Relaxed structures: Pm-3n Cr3Si(100) on P63/mmc Nb4AlC3(0001)

5 cells of Cr3Si(100) on 12 of Nb4AlC3(0001), with [011] along [11-20]; the film is strained by +3.2% and −0.7% in the plane and −0.4% along its normal. The learned potential PET-MAD placed the film on the substrate, for up to three pairs of terminations. DFT then relaxed up to 6 Å on each side of the interface, with the rest of the substrate held and the rest of the film rigid, and the same atoms of each slab alone.

The interface (12 Al, 36 C, 90 Cr, 48 Nb and 30 Si atoms), relaxed in r2SCAN+rVV10:
216
Lattice="6.2706 0 0 -3.1353 16.2914 0 0 0 38.4" pbc="T T F"
Al 1.573 0.902 7.181
Al 4.708 0.902 7.181
Al 0.005 3.617 7.181
Al 3.14 3.617 7.181
Al 1.573 6.332 7.181
Al 4.708 6.332 7.181
Al 0.005 9.047 7.181
Al 3.14 9.047 7.181
Al -1.562 11.763 7.181
Al 1.573 11.763 7.181
Al 0.005 14.478 7.181
Al 3.14 14.478 7.181
Nb 3.133 0.001 9.389
Nb 6.268 0.001 9.389
Nb 1.565 2.716 9.389
Nb 4.701 2.716 9.389
Nb -0.002 5.431 9.389
Nb 3.133 5.431 9.389
Nb 1.565 8.146 9.389
Nb 4.701 8.146 9.389
Nb -0.002 10.862 9.389
Nb 3.133 10.862 9.389
Nb -1.57 13.577 9.389
Nb 1.565 13.577 9.389
C -0.002 1.81 10.564
C 3.133 1.81 10.564
C 1.566 4.525 10.564
C 4.701 4.525 10.564
C -0.002 7.24 10.564
C 3.133 7.24 10.564
C -1.569 9.956 10.564
C 1.566 9.956 10.564
C -0.002 12.671 10.564
C 3.133 12.671 10.564
C -1.569 15.386 10.564
C 1.566 15.386 10.564
Nb 1.565 0.906 11.864
Nb 4.701 0.906 11.864
Nb -0.002 3.621 11.864
Nb 3.133 3.621 11.864
Nb 1.565 6.336 11.864
Nb 4.701 6.336 11.864
Nb -0.002 9.051 11.864
Nb 3.133 9.051 11.864
Nb -1.57 11.766 11.864
Nb 1.565 11.766 11.864
Nb -0.002 14.482 11.864
Nb 3.133 14.482 11.864
C 1.563 2.708 13.182
C 4.699 2.711 13.186
C -0.002 5.429 13.175
C 3.135 5.432 13.178
C 1.562 8.149 13.178
C 4.697 8.15 13.181
C -0.003 10.863 13.192
C 3.131 10.87 13.196
C -1.568 13.577 13.202
C 1.566 13.579 13.205
C -0.004 16.284 13.192
C 3.127 16.289 13.198
Nb -0.011 1.795 14.533
Nb 3.131 1.815 14.52
Nb 1.575 4.529 14.514
Nb 4.697 4.523 14.525
Nb -0.011 7.236 14.494
Nb 3.122 7.238 14.514
Nb -1.583 9.954 14.541
Nb 1.576 9.95 14.529
Nb 0.005 12.677 14.542
Nb 3.134 12.658 14.565
Nb -1.588 15.387 14.554
Nb 1.559 15.399 14.562
C 1.527 0.921 15.825
C 0.019 3.637 15.797
C 3.14 3.636 15.796
C 1.56 6.324 15.78
C 4.685 6.323 15.78
C -0.024 9.046 15.781
C 3.129 9.047 15.849
C -1.587 11.754 15.842
C 1.607 11.754 15.817
C -0.018 14.479 15.832
C 4.711 0.924 15.854
C 3.128 14.491 15.876
Nb 1.52 8.136 16.943
Nb 3.099 0.014 16.987
Nb 1.605 2.726 16.956
Nb 4.708 2.777 16.962
Nb -0.014 5.424 17.015
Nb 3.126 5.443 17.008
Nb 4.701 8.091 16.962
Nb 0.036 10.839 16.96
Nb -1.571 13.55 17.044
Nb 1.55 13.573 17.031
Nb 3.129 10.839 17.137
Nb 6.254 0.031 17.154
Si 1.541 5.359 19.198
Si 1.493 11.875 19.19
Si -1.557 15.213 19.184
Cr 2.278 1.296 19.294
Cr 0.604 2.887 19.292
Cr 5.35 4.47 19.336
Cr 4.007 6.296 19.341
Cr 2.456 7.861 19.291
Cr 0.796 9.484 19.282
Cr -0.885 11.16 19.326
Cr 0.817 15.875 19.335
Si 4.64 1.947 19.353
Si -1.571 8.797 19.382
Cr 3.801 12.716 19.373
Cr 2.42 14.351 19.372
Cr 3.083 3.706 20.127
Cr -0.004 7.042 20.135
Cr -0.04 13.528 20.211
Cr 0.005 0.464 20.273
Cr 3.07 10.31 20.269
Si 1.537 2.134 21.446
Cr 0.746 4.566 21.421
Cr 2.326 6.195 21.421
Si 1.534 8.637 21.439
Cr 3.865 1.287 21.51
Cr 5.435 2.944 21.464
Si 4.67 5.381 21.467
Cr 3.901 7.822 21.474
Cr -0.792 9.482 21.512
Cr 0.755 11.093 21.453
Si -1.596 11.898 21.495
Cr 2.309 12.729 21.461
Cr -2.372 14.334 21.464
Si 1.533 15.161 21.496
Cr -0.818 15.966 21.46
Cr 3.098 3.755 22.445
Cr -0.025 7.01 22.443
Cr -0.024 0.496 22.498
Cr 3.095 10.272 22.496
Cr -0.033 13.531 22.467
Si 1.536 5.384 23.643
Cr 2.311 1.314 23.666
Si 4.669 2.135 23.672
Cr 0.759 2.94 23.662
Cr -0.818 4.572 23.664
Cr 3.891 6.198 23.667
Cr 2.312 7.828 23.657
Si -1.597 8.634 23.674
Cr 0.761 9.455 23.667
Cr -0.817 11.089 23.684
Si 1.533 11.905 23.663
Cr -2.381 12.713 23.68
Cr 2.316 14.347 23.678
Si -1.597 15.155 23.666
Cr 0.753 15.971 23.688
Cr -0.032 0.495 24.777
Cr 3.104 3.753 24.777
Cr -0.032 7.011 24.777
Cr 3.104 10.27 24.777
Cr -0.032 13.528 24.777
Cr 3.891 1.306 25.888
Si 1.537 2.125 25.889
Cr 5.454 2.946 25.889
Cr 0.756 4.564 25.888
Si 4.673 5.383 25.889
Cr 2.319 6.204 25.889
Cr 3.891 7.822 25.888
Si 1.537 8.642 25.889
Cr -0.817 9.462 25.889
Cr 0.756 11.081 25.888
Si -1.598 11.9 25.889
Cr 2.319 12.721 25.889
Cr -2.379 14.339 25.888
Si 1.537 15.158 25.889
Cr -0.817 15.979 25.889
Cr -0.031 0.495 26.94
Cr 3.104 3.753 26.94
Cr -0.031 7.011 26.94
Cr 3.104 10.27 26.94
Cr -0.031 13.528 26.94
Cr 2.32 1.312 28.111
Si 4.676 2.129 28.071
Cr 0.757 2.944 28.104
Cr -0.815 4.571 28.111
Si 1.541 5.387 28.071
Cr 3.893 6.202 28.104
Cr 2.32 7.829 28.111
Si -1.594 8.646 28.071
Cr 0.757 9.461 28.104
Cr -0.815 11.087 28.111
Si 1.541 11.904 28.071
Cr -2.378 12.719 28.104
Cr 2.32 14.345 28.111
Si -1.594 15.162 28.071
Cr 0.758 15.977 28.104
Cr -0.032 0.5 29.27
Cr 3.104 3.759 29.27
Cr -0.032 7.017 29.27
Cr 3.104 10.275 29.27
Cr -0.032 13.534 29.27
Cr 3.942 1.367 30.274
Cr 5.371 2.9 30.294
Cr 0.807 4.626 30.274
Cr 2.236 6.158 30.294
Cr 3.942 7.884 30.274
Cr -0.899 9.417 30.294
Cr 0.807 11.142 30.274
Cr 2.236 12.675 30.294
Cr -2.328 14.4 30.274
Cr -0.899 15.933 30.294
Si 1.533 2.145 30.364
Si 4.668 5.403 30.364
Si 1.533 8.662 30.364
Si -1.602 11.92 30.364
Si 1.533 15.178 30.364
Cr 0.088 0.409 31.267
Cr 3.224 3.667 31.267
Cr 0.088 6.925 31.267
Cr 3.224 10.184 31.267
Cr 0.088 13.442 31.267

The strained slab of Pm-3n Cr3Si(100) alone (90 Cr and 30 Si atoms), relaxed in r2SCAN+rVV10:
120
Lattice="6.2706 0 0 -3.1353 16.2914 0 0 0 25.6" pbc="T T F"
Si 4.663 2.148 6.742
Si 1.528 5.406 6.742
Si -1.608 8.665 6.742
Si 1.528 11.923 6.742
Si -1.608 15.181 6.742
Cr 2.367 1.238 6.968
Cr 0.689 3.056 6.966
Cr -0.768 4.497 6.967
Cr 3.824 6.314 6.966
Cr 2.367 7.755 6.967
Cr 0.689 9.572 6.966
Cr -0.768 11.013 6.967
Cr -2.446 12.831 6.966
Cr 2.367 14.272 6.968
Cr 0.689 16.089 6.966
Cr -0.04 0.519 7.756
Cr 3.096 3.777 7.756
Cr -0.039 7.036 7.756
Cr 3.096 10.294 7.756
Cr -0.039 13.552 7.756
Cr 3.888 1.342 9.037
Si 1.527 2.148 9.034
Cr 5.438 2.954 9.037
Cr 0.752 4.6 9.037
Si 4.663 5.407 9.034
Cr 2.303 6.213 9.037
Cr 3.888 7.858 9.037
Si 1.527 8.665 9.034
Cr -0.833 9.471 9.037
Cr 0.752 11.117 9.037
Si -1.608 11.923 9.034
Cr 2.303 12.729 9.037
Cr -2.383 14.375 9.037
Si 1.527 15.181 9.034
Cr -0.833 15.987 9.037
Cr -0.041 0.519 10.045
Cr 3.095 3.777 10.045
Cr -0.041 7.035 10.045
Cr 3.095 10.294 10.045
Cr -0.041 13.552 10.045
Cr 2.306 1.333 11.242
Si 4.663 2.148 11.23
Cr 0.749 2.964 11.244
Cr -0.83 4.591 11.242
Si 1.528 5.406 11.23
Cr 3.884 6.223 11.244
Cr 2.306 7.849 11.242
Si -1.608 8.665 11.23
Cr 0.749 9.481 11.244
Cr -0.83 11.107 11.242
Si 1.528 11.923 11.23
Cr -2.386 12.739 11.244
Cr 2.306 14.366 11.242
Si -1.608 15.181 11.23
Cr 0.749 15.997 11.244
Cr -0.04 0.517 12.345
Cr 3.095 3.775 12.345
Cr -0.04 7.034 12.345
Cr 3.096 10.292 12.345
Cr -0.04 13.55 12.345
Cr 3.883 1.328 13.456
Si 1.529 2.147 13.456
Cr 5.446 2.968 13.457
Cr 0.748 4.586 13.456
Si 4.664 5.405 13.456
Cr 2.311 6.226 13.457
Cr 3.883 7.845 13.456
Si 1.529 8.664 13.456
Cr -0.825 9.485 13.457
Cr 0.748 11.103 13.456
Si -1.606 11.922 13.456
Cr 2.311 12.743 13.457
Cr -2.387 14.361 13.456
Si 1.529 15.18 13.456
Cr -0.825 16.001 13.457
Cr -0.039 0.517 14.508
Cr 3.096 3.775 14.508
Cr -0.039 7.033 14.508
Cr 3.096 10.292 14.508
Cr -0.039 13.55 14.508
Si 4.668 2.151 15.638
Si 1.533 5.41 15.638
Si -1.602 8.668 15.638
Si 1.533 11.926 15.638
Si -1.602 15.184 15.638
Cr 2.312 1.335 15.679
Cr 0.749 2.966 15.671
Cr -0.824 4.593 15.679
Cr 3.885 6.224 15.671
Cr 2.312 7.851 15.679
Cr 0.749 9.483 15.671
Cr -0.824 11.109 15.679
Cr -2.386 12.741 15.671
Cr 2.312 14.368 15.679
Cr 0.749 15.999 15.671
Cr -0.04 0.523 16.838
Cr 3.096 3.781 16.838
Cr -0.04 7.039 16.838
Cr 3.096 10.297 16.838
Cr -0.04 13.556 16.838
Cr 3.934 1.389 17.842
Cr 0.799 4.648 17.842
Cr 3.934 7.906 17.842
Cr 0.799 11.164 17.842
Cr -2.337 14.423 17.842
Si 1.525 2.167 17.931
Cr 5.363 2.922 17.861
Si 4.66 5.426 17.931
Cr 2.228 6.181 17.861
Si 1.525 8.684 17.931
Cr -0.908 9.439 17.861
Si -1.61 11.942 17.931
Cr 2.228 12.697 17.861
Si 1.525 15.2 17.931
Cr -0.908 15.955 17.861
Cr 0.08 0.431 18.835
Cr 3.216 3.689 18.835
Cr 0.08 6.947 18.835
Cr 3.216 10.206 18.835
Cr 0.08 13.464 18.835

The interface (12 Al, 36 C, 90 Cr, 48 Nb and 30 Si atoms), relaxed in r2SCAN+rVV10:
216
Lattice="6.2706 0 0 -3.1353 16.2914 0 0 0 38.4" pbc="T T F"
Al 1.573 0.902 7.361
Al 4.708 0.902 7.361
Al 0.005 3.617 7.361
Al 3.14 3.617 7.361
Al 1.573 6.332 7.361
Al 4.708 6.332 7.361
Al 0.005 9.047 7.361
Al 3.14 9.047 7.361
Al -1.562 11.763 7.361
Al 1.573 11.763 7.361
Al 0.005 14.478 7.361
Al 3.14 14.478 7.361
Nb 3.133 0.001 9.569
Nb 6.268 0.001 9.569
Nb 1.565 2.716 9.569
Nb 4.701 2.716 9.569
Nb -0.002 5.431 9.569
Nb 3.133 5.431 9.569
Nb 1.565 8.146 9.569
Nb 4.701 8.146 9.569
Nb -0.002 10.862 9.569
Nb 3.133 10.862 9.569
Nb -1.57 13.577 9.569
Nb 1.565 13.577 9.569
C -0.002 1.81 10.744
C 3.133 1.81 10.744
C 1.566 4.525 10.744
C 4.701 4.525 10.744
C -0.002 7.24 10.744
C 3.133 7.24 10.744
C -1.569 9.956 10.744
C 1.566 9.956 10.744
C -0.002 12.671 10.744
C 3.133 12.671 10.744
C -1.569 15.386 10.744
C 1.566 15.386 10.744
Nb 1.565 0.906 12.044
Nb 4.701 0.906 12.044
Nb -0.002 3.621 12.044
Nb 3.133 3.621 12.044
Nb 1.565 6.336 12.044
Nb 4.701 6.336 12.044
Nb -0.002 9.051 12.044
Nb 3.133 9.051 12.044
Nb -1.57 11.766 12.044
Nb 1.565 11.766 12.044
Nb -0.002 14.482 12.044
Nb 3.133 14.482 12.044
C 1.566 2.709 13.345
C 4.7 2.715 13.352
C -0.005 5.432 13.353
C 3.129 5.443 13.359
C 1.566 8.148 13.371
C -1.567 8.151 13.377
C -0.003 10.858 13.383
C 3.131 10.861 13.381
C -1.567 13.568 13.368
C 1.567 13.573 13.377
C 0.001 16.287 13.361
C 3.135 16.281 13.359
Nb -0.01 1.812 14.656
Nb 3.134 1.793 14.7
Nb 1.569 4.526 14.671
Nb 4.682 4.522 14.692
Nb -0.009 7.247 14.707
Nb 3.135 7.232 14.723
Nb 1.582 9.941 14.742
Nb -1.572 9.956 14.735
Nb 0 12.678 14.732
Nb 3.127 12.675 14.73
Nb -1.547 15.379 14.701
Nb 1.544 15.378 14.73
C -0.049 3.59 15.906
C 1.624 0.898 15.96
C 4.672 0.931 15.996
C 3.129 3.61 15.973
C 1.62 6.307 15.997
C 4.7 6.322 16.008
C -0.028 9.027 16.024
C 3.116 9.043 16.05
C -1.55 11.785 16.004
C 1.59 11.768 16.045
C 3.108 14.503 15.986
C 0.017 14.505 16.065
Nb 0.023 0.066 17.069
Nb 1.506 2.708 17.079
Nb 0.061 5.33 17.07
Nb 4.703 2.743 17.2
Nb 1.51 8.07 17.19
Nb 4.667 8.124 17.246
Nb 0.036 10.85 17.183
Nb -1.591 13.65 17.181
Nb 3.154 0.04 17.307
Nb 3.152 5.377 17.264
Nb 3.183 10.923 17.264
Nb 1.568 13.572 17.295
Cr 2.68 2.522 19.06
Cr -0.824 6.082 19.065
Cr 2.504 9.154 19.09
Cr -0.647 12.317 19.062
Cr 2.418 15.497 19.097
Si 0.952 0.94 19.708
Cr 4.866 1.706 19.84
Cr 0.172 3.381 19.835
Si 4.098 4.245 19.788
Cr 1.682 5.047 19.836
Cr 3.26 6.7 19.833
Si 0.931 7.478 19.914
Cr 0.122 9.833 19.922
Si 4.082 10.729 19.879
Cr 1.688 11.552 19.871
Cr 3.248 13.131 19.864
Si 0.852 13.954 19.924
Cr -1.432 14.863 19.893
Cr 3.26 0.1 20.089
Cr -1.417 8.335 20.093
Cr 2.498 2.573 21.076
Cr -0.658 5.843 21.102
Cr 2.49 9.124 21.112
Cr -0.666 12.342 21.108
Cr 2.506 15.593 21.095
Cr 0.168 1.768 22.118
Cr 4.852 3.394 22.119
Si 0.927 4.208 22.118
Cr 3.273 5.018 22.126
Si -2.211 13.976 22.142
Cr 1.702 0.141 22.164
Si 4.083 0.977 22.183
Cr 1.696 6.639 22.158
Si 4.037 7.443 22.188
Cr 0.138 8.286 22.198
Cr -1.438 9.915 22.194
Si 0.912 10.735 22.154
Cr 3.27 11.539 22.16
Cr 1.703 13.16 22.165
Cr 0.137 14.798 22.191
Cr 2.485 2.589 23.306
Cr -0.638 5.822 23.315
Cr 2.485 9.101 23.326
Cr -0.648 12.354 23.327
Cr 2.494 15.607 23.317
Cr 3.277 0.129 24.396
Si 0.923 0.948 24.397
Cr 4.84 1.769 24.398
Cr 0.142 3.387 24.396
Si 4.058 4.207 24.397
Cr 1.704 5.027 24.398
Cr 3.277 6.646 24.396
Si 0.923 7.465 24.397
Cr -1.431 8.286 24.398
Cr 0.142 9.904 24.396
Si 4.058 10.723 24.397
Cr 1.704 11.544 24.398
Cr 3.277 13.162 24.396
Si 0.923 13.981 24.397
Cr -1.431 14.802 24.398
Cr 2.49 2.578 25.508
Cr -0.645 5.836 25.508
Cr 2.49 9.094 25.508
Cr -0.645 12.352 25.508
Cr 2.49 15.611 25.508
Cr 1.713 0.12 26.605
Si 4.059 0.95 26.604
Cr 0.134 1.78 26.605
Cr 4.848 3.378 26.605
Si 0.924 4.208 26.604
Cr 3.27 5.038 26.605
Cr 1.713 6.636 26.605
Si 4.059 7.467 26.604
Cr 0.134 8.296 26.605
Cr -1.422 9.895 26.605
Si 0.924 10.725 26.604
Cr 3.27 11.554 26.605
Cr 1.713 13.153 26.605
Si -2.211 13.983 26.604
Cr 0.134 14.813 26.605
Cr 2.49 2.578 27.758
Cr -0.645 5.836 27.758
Cr 2.49 9.095 27.758
Cr -0.645 12.353 27.758
Cr 2.49 15.611 27.758
Cr 3.291 0.149 28.81
Si 0.923 0.951 28.778
Cr 4.826 1.751 28.811
Cr 0.155 3.407 28.81
Si 4.058 4.209 28.778
Cr 1.69 5.01 28.811
Cr 3.291 6.665 28.81
Si 0.923 7.468 28.778
Cr -1.445 8.268 28.811
Cr 0.155 9.924 28.81
Si 4.058 10.726 28.778
Cr 1.69 11.526 28.811
Cr 3.291 13.182 28.81
Si 0.923 13.984 28.778
Cr -1.445 14.784 28.811
Cr 2.493 2.58 30.083
Cr -0.642 5.839 30.083
Cr 2.493 9.097 30.083
Cr -0.642 12.355 30.083
Cr 2.493 15.614 30.083
Cr 1.754 0.051 30.847
Cr 4.889 3.309 30.847
Cr 1.754 6.567 30.847
Cr -1.381 9.826 30.847
Cr 1.754 13.084 30.847
Cr 0.091 1.842 30.851
Cr 3.227 5.1 30.851
Cr 0.091 8.358 30.851
Cr 3.227 11.617 30.851
Cr 0.091 14.875 30.851
Si 4.058 0.95 31.076
Si 0.922 4.208 31.076
Si 4.058 7.466 31.076
Si 0.922 10.724 31.076
Si -2.213 13.983 31.076

The strained slab of Pm-3n Cr3Si(100) alone (90 Cr and 30 Si atoms), relaxed in r2SCAN+rVV10:
120
Lattice="6.2706 0 0 -3.1353 16.2914 0 0 0 25.6" pbc="T T F"
Cr 2.678 2.413 6.743
Cr -0.765 5.936 6.747
Cr -0.683 12.382 6.746
Cr 2.629 8.972 6.759
Cr 2.461 15.632 6.765
Si 0.955 0.927 7.585
Si 4.086 4.179 7.596
Si 0.948 7.436 7.586
Si 4.087 10.705 7.588
Si 0.949 13.943 7.583
Cr 3.326 0.082 7.77
Cr 4.86 1.744 7.775
Cr 0.169 3.34 7.774
Cr 1.731 5.021 7.775
Cr 3.315 6.611 7.775
Cr -1.421 8.277 7.773
Cr 0.178 9.855 7.777
Cr 1.729 11.524 7.769
Cr 3.313 13.131 7.77
Cr -1.416 14.797 7.775
Cr 2.517 2.554 8.773
Cr -0.614 5.804 8.776
Cr 2.516 9.072 8.788
Cr -0.617 12.325 8.775
Cr 2.52 15.58 8.794
Cr 1.722 0.112 9.904
Cr 0.18 1.728 9.904
Cr 4.864 3.376 9.903
Si 0.951 4.179 9.939
Cr 3.31 4.983 9.903
Cr 1.723 6.631 9.904
Cr 0.18 8.248 9.904
Cr -1.411 9.89 9.902
Si 0.949 10.704 9.944
Cr 3.31 11.501 9.901
Cr 1.726 13.149 9.901
Si -2.18 13.946 9.949
Cr 0.179 14.761 9.902
Si 4.083 0.927 9.954
Si 4.089 7.435 9.955
Cr 2.514 2.557 11.074
Cr -0.612 5.801 11.076
Cr 2.515 9.073 11.077
Cr -0.616 12.324 11.078
Cr 2.521 15.58 11.079
Cr 3.305 0.102 12.15
Si 0.951 0.921 12.151
Cr 4.868 1.741 12.151
Cr 0.17 3.36 12.15
Si 4.086 4.179 12.151
Cr 1.732 5 12.151
Cr 3.305 6.618 12.15
Si 0.951 7.437 12.151
Cr -1.403 8.258 12.151
Cr 0.17 9.876 12.15
Si 4.086 10.695 12.151
Cr 1.732 11.516 12.151
Cr 3.305 13.135 12.15
Si 0.951 13.954 12.151
Cr -1.403 14.774 12.151
Cr 2.518 2.55 13.262
Cr -0.617 5.808 13.262
Cr 2.518 9.067 13.262
Cr -0.617 12.325 13.262
Cr 2.518 15.583 13.262
Cr 1.741 0.092 14.358
Si 4.087 0.922 14.357
Cr 0.162 1.752 14.359
Cr 4.876 3.351 14.358
Si 0.952 4.181 14.357
Cr 3.298 5.01 14.359
Cr 1.741 6.609 14.358
Si 4.087 7.439 14.357
Cr 0.162 8.269 14.359
Cr -1.394 9.867 14.358
Si 0.952 10.697 14.357
Cr 3.298 11.527 14.359
Cr 1.741 13.125 14.358
Si -2.183 13.956 14.357
Cr 0.162 14.785 14.359
Cr 2.518 2.55 15.511
Cr -0.617 5.809 15.511
Cr 2.518 9.067 15.511
Cr -0.617 12.325 15.511
Cr 2.518 15.583 15.511
Si 0.951 0.923 16.531
Si 4.086 4.182 16.531
Si 0.951 7.44 16.531
Si 4.086 10.698 16.531
Si 0.951 13.957 16.531
Cr 3.319 0.121 16.564
Cr 4.854 1.724 16.565
Cr 0.183 3.379 16.564
Cr 1.718 4.982 16.565
Cr 3.319 6.638 16.564
Cr -1.417 8.24 16.565
Cr 0.183 9.896 16.564
Cr 1.719 11.498 16.565
Cr 3.319 13.154 16.564
Cr -1.417 14.757 16.565
Cr 2.521 2.553 17.837
Cr -0.614 5.811 17.837
Cr 2.521 9.069 17.837
Cr -0.614 12.328 17.837
Cr 2.521 15.586 17.837
Cr 1.782 0.023 18.6
Cr 0.119 1.814 18.604
Cr 4.918 3.282 18.6
Cr 3.255 5.072 18.604
Cr 1.782 6.54 18.6
Cr 0.119 8.331 18.604
Cr -1.353 9.798 18.6
Cr 3.255 11.589 18.604
Cr 1.782 13.056 18.6
Cr 0.119 14.847 18.604
Si 4.086 0.922 18.829
Si 0.951 4.18 18.829
Si 4.086 7.439 18.829
Si 0.951 10.697 18.829
Si -2.185 13.955 18.829

The interface (12 Al, 36 C, 90 Cr, 48 Nb and 30 Si atoms), relaxed in r2SCAN+rVV10:
216
Lattice="6.2706 0 0 -3.1353 16.2914 0 0 0 38.4" pbc="T T F"
Nb 0.002 -0.001 7.591
Nb 3.137 -0.001 7.591
Nb 1.569 2.714 7.591
Nb 4.705 2.714 7.591
Nb 0.002 5.429 7.591
Nb 3.137 5.429 7.591
Nb -1.566 8.145 7.591
Nb 1.569 8.145 7.591
Nb 0.002 10.86 7.591
Nb 3.137 10.86 7.591
Nb -1.566 13.575 7.591
Nb 1.569 13.575 7.591
C 1.569 0.903 8.7
C 4.704 0.903 8.7
C 0.001 3.619 8.7
C 3.136 3.619 8.7
C 1.569 6.334 8.7
C 4.704 6.334 8.7
C 0.001 9.049 8.7
C 3.136 9.049 8.7
C -1.567 11.764 8.7
C 1.568 11.764 8.7
C 0.001 14.48 8.7
C 3.136 14.48 8.7
Nb 0.002 1.811 10.074
Nb 3.137 1.811 10.074
Nb 1.569 4.526 10.074
Nb 4.705 4.526 10.074
Nb 0.002 7.241 10.074
Nb 3.137 7.241 10.074
Nb -1.566 9.957 10.074
Nb 1.569 9.957 10.074
Nb 0.002 12.672 10.074
Nb 3.137 12.672 10.074
Nb -1.566 15.387 10.074
Nb 1.569 15.387 10.074
C 1.569 2.713 11.37
C 4.704 2.713 11.37
C 0.001 5.428 11.37
C 3.136 5.428 11.37
C -1.567 8.143 11.37
C 1.569 8.143 11.37
C 0.001 10.858 11.37
C 3.136 10.858 11.37
C -1.567 13.574 11.37
C 1.569 13.574 11.37
C -3.134 16.289 11.37
C 0.001 16.289 11.37
Nb 1.581 0.9 12.69
Nb 4.698 0.908 12.694
Nb -0.012 3.623 12.698
Nb 3.133 3.625 12.714
Nb 1.576 6.327 12.723
Nb 4.698 6.336 12.729
Nb 3.148 9.043 12.719
Nb 0 9.051 12.725
Nb -1.551 11.775 12.727
Nb 1.571 11.758 12.71
Nb -0.008 14.484 12.716
Nb 3.147 14.48 12.702
C -0.034 1.822 13.937
C 3.102 1.802 13.99
C 1.589 4.529 14.011
C 4.694 4.508 14.019
C -0.029 7.213 14.032
C 3.146 7.205 14.043
C -1.521 9.95 14.045
C 1.577 9.961 13.999
C -0.027 12.674 14.037
C 3.146 12.69 13.988
C -1.527 15.391 14.019
C 1.577 15.409 13.971
Nb 0.048 0.051 15.123
Nb 1.494 2.712 15.119
Nb 1.556 8.141 15.15
Nb 3.17 10.88 15.148
Nb 1.554 13.623 15.127
Nb 3.195 0.012 15.23
Nb 4.64 2.663 15.2
Nb 0.015 5.374 15.201
Nb 3.143 5.393 15.268
Nb 4.682 8.121 15.269
Nb 0.052 10.857 15.26
Nb -1.605 13.593 15.285
Al 0.016 1.814 17.441
Al 2.651 9.458 17.413
Al 2.362 12.387 17.371
Al 2.277 15.275 17.415
Al 2.578 2.611 17.477
Al -0.892 6.317 17.483
Al 1.754 6.699 17.489
Al -0.051 8.86 17.463
Al -1.429 11.508 17.476
Al 0.078 13.836 17.49
Al -1.408 16.165 17.507
Al 4.708 3.913 17.609
Cr 0.854 4.363 18.45
Cr 4.073 0.96 18.615
Cr 3.938 7.704 18.778
Cr 0.8 10.893 18.803
Cr -2.169 13.933 18.766
Cr 0.115 0.198 19.698
Cr 1.655 1.767 19.728
Si 2.497 5.884 19.726
Cr 1.666 8.387 19.717
Si 5.601 2.674 19.764
Cr 3.268 3.507 19.808
Cr 4.822 5.095 19.82
Cr 0.153 6.815 19.791
Si -0.704 9.219 19.839
Si 2.446 12.434 19.808
Cr 1.638 14.799 19.83
Si -0.65 15.64 19.805
Cr 3.264 10.074 19.86
Cr 0.105 13.247 19.917
Cr -1.49 11.591 19.957
Cr 4.022 1.025 20.799
Cr 0.912 4.292 20.762
Cr 4.029 7.541 20.866
Cr 0.891 10.819 20.906
Cr -2.263 14.054 20.884
Cr 1.671 0.219 21.998
Cr 0.098 1.84 21.988
Si 2.452 2.655 21.986
Cr 4.817 3.469 22.01
Cr 3.247 5.102 22.005
Si -0.65 5.904 22.005
Cr 1.691 6.729 21.985
Cr 0.104 8.353 22.027
Si 2.456 9.158 22.008
Cr 0.096 14.876 22.043
Si 2.445 15.71 21.991
Cr -1.464 9.989 22.065
Cr 3.23 11.621 22.058
Si -0.685 12.44 22.079
Cr 1.673 13.25 22.05
Cr 4.022 1.032 23.13
Cr 0.896 4.28 23.105
Cr 4.031 7.541 23.156
Cr 0.895 10.793 23.17
Cr -2.259 14.082 23.16
Cr 0.103 0.22 24.242
Cr 1.676 1.838 24.241
Si 5.593 2.657 24.242
Cr 3.239 3.478 24.242
Cr 4.811 5.096 24.241
Si 2.457 5.916 24.242
Cr 0.103 6.736 24.242
Cr 1.676 8.355 24.241
Si -0.678 9.174 24.242
Cr 3.239 9.995 24.242
Cr -1.459 11.613 24.241
Si 2.457 12.432 24.242
Cr 0.103 13.253 24.242
Cr 1.676 14.871 24.241
Si -0.678 15.691 24.242
Cr 4.024 1.028 25.353
Cr 0.889 4.287 25.353
Cr 4.024 7.545 25.353
Cr 0.889 10.803 25.353
Cr -2.246 14.062 25.353
Cr 1.669 0.23 26.45
Cr 0.112 1.829 26.449
Si 2.458 2.659 26.448
Cr 4.804 3.489 26.45
Cr 3.247 5.087 26.449
Si -0.677 5.917 26.448
Cr 1.669 6.747 26.45
Cr 0.112 8.346 26.449
Si 2.458 9.176 26.448
Cr -1.467 10.005 26.45
Cr 3.247 11.604 26.449
Si -0.677 12.434 26.448
Cr 1.669 13.264 26.45
Cr 0.112 14.862 26.449
Si 2.458 15.692 26.448
Cr 4.024 1.029 27.602
Cr 0.889 4.287 27.602
Cr 4.024 7.545 27.602
Cr 0.889 10.804 27.602
Cr -2.246 14.062 27.602
Si 5.593 2.66 28.622
Si 2.457 5.918 28.622
Si -0.678 9.177 28.622
Si 2.457 12.435 28.622
Si -0.678 15.693 28.622
Cr 0.089 0.202 28.656
Cr 1.69 1.858 28.655
Cr 3.225 3.46 28.656
Cr 4.825 5.116 28.655
Cr 0.09 6.719 28.656
Cr 1.689 8.374 28.655
Cr 3.225 9.977 28.656
Cr -1.446 11.633 28.655
Cr 0.089 13.235 28.656
Cr 1.69 14.891 28.655
Cr 4.027 1.031 29.928
Cr 0.892 4.29 29.928
Cr 4.027 7.548 29.928
Cr 0.892 10.806 29.928
Cr -2.243 14.065 29.928
Cr 1.626 0.293 30.695
Cr 0.153 1.76 30.692
Cr 4.761 3.551 30.695
Cr 3.289 5.018 30.692
Cr 1.626 6.809 30.695
Cr 0.153 8.277 30.692
Cr -1.51 10.067 30.695
Cr 3.289 11.535 30.692
Cr 1.626 13.326 30.695
Cr 0.153 14.793 30.692
Si 2.457 2.659 30.92
Si -0.679 5.917 30.92
Si 2.457 9.175 30.92
Si -0.678 12.433 30.92
Si 2.457 15.692 30.92
